Relaxed crystal structures

Ti2Nb4V4O11 (C2/m), relaxed in r2SCAN+U:
{"group": "C2/m", "cell": {"a": 10.351, "b": 6.03, "c": 7.431, "beta": 89.7}, "sites": [["Ti", "4i", 0.8445, 0, 0.15], ["Nb", "8j", 0.0775, 0.2291, 0.1486], ["V", "2c", 0, 0, 0.5], ["V", "2d", 0, 0.5, 0.5], ["V", "4f", 0.25, 0.25, 0.5], ["O", "2b", 0, 0.5, 0], ["O", "4e", 0.25, 0.25, 0], ["O", "4i", 0.1636, 0, 0.3324], ["O", "8j", 0.9188, 0.2401, 0.3323], ["O", "4i", 0.6701, 0, 0.3301]]}

Nb6V3O11 (C2/m), relaxed in r2SCAN+U:
{"group": "C2/m", "cell": {"a": 10.454, "b": 6.054, "c": 7.422, "beta": 89.3}, "sites": [["Nb", "4i", 0.8452, 0, 0.1451], ["Nb", "8j", 0.0728, 0.2338, 0.158], ["V", "2c", 0, 0, 0.5], ["V", "4f", 0.25, 0.25, 0.5], ["O", "2b", 0, 0.5, 0], ["O", "4e", 0.25, 0.25, 0], ["O", "4i", 0.1616, 0, 0.3323], ["O", "8j", 0.9142, 0.229, 0.3261], ["O", "4i", 0.6744, 0, 0.3212]]}

Nb6V3O11 (Cm), relaxed in r2SCAN+U:
{"group": "Cm", "cell": {"a": 10.449, "b": 6.026, "c": 8.998, "beta": 124.99}, "sites": [["Nb", "2a", 0.9265, 0, 0.157], ["Nb", "4b", 0.1539, 0.2279, 0.1596], ["Nb", "2a", 0.0808, 0, 0.8531], ["Nb", "4b", 0.8478, 0.234, 0.8443], ["V", "2a", 0.7437, 0, 0.4911], ["V", "4b", 0.4967, 0.2388, 0.5016], ["O", "2a", 0.4994, 0, -0.0013], ["O", "4b", 0.2504, 0.2533, 0.0011], ["O", "2a", 0.3236, 0, 0.3272], ["O", "4b", 0.0768, 0.2476, 0.3255], ["O", "2a", 0.8362, 0, 0.334], ["O", "2a", 0.6724, 0, 0.6672], ["O", "4b", 0.919, 0.2294, 0.6728], ["O", "2a", 0.1611, 0, 0.6761]]}

Nb6V3O11 (C2), relaxed in r2SCAN+U:
{"group": "C2", "cell": {"a": 10.48, "b": 6.048, "c": 9.105, "beta": 125.42}, "sites": [["Nb", "4c", 0.9261, 0, 0.1588], ["Nb", "4c", 0.1527, 0.2251, 0.1487], ["Nb", "4c", 0.1566, 0.7676, 0.154], ["V", "4c", 0.7399, -0.0073, 0.4907], ["V", "2b", 0, 0.7258, 0.5], ["O", "2a", 0, 0.5002, 0], ["O", "4c", 0.2504, 0.2451, -0.0025], ["O", "4c", 0.3209, 0.0006, 0.3247], ["O", "4c", 0.0914, 0.2315, 0.3264], ["O", "4c", 0.0861, 0.7553, 0.3337], ["O", "4c", 0.8234, -0.0211, 0.3224]]}
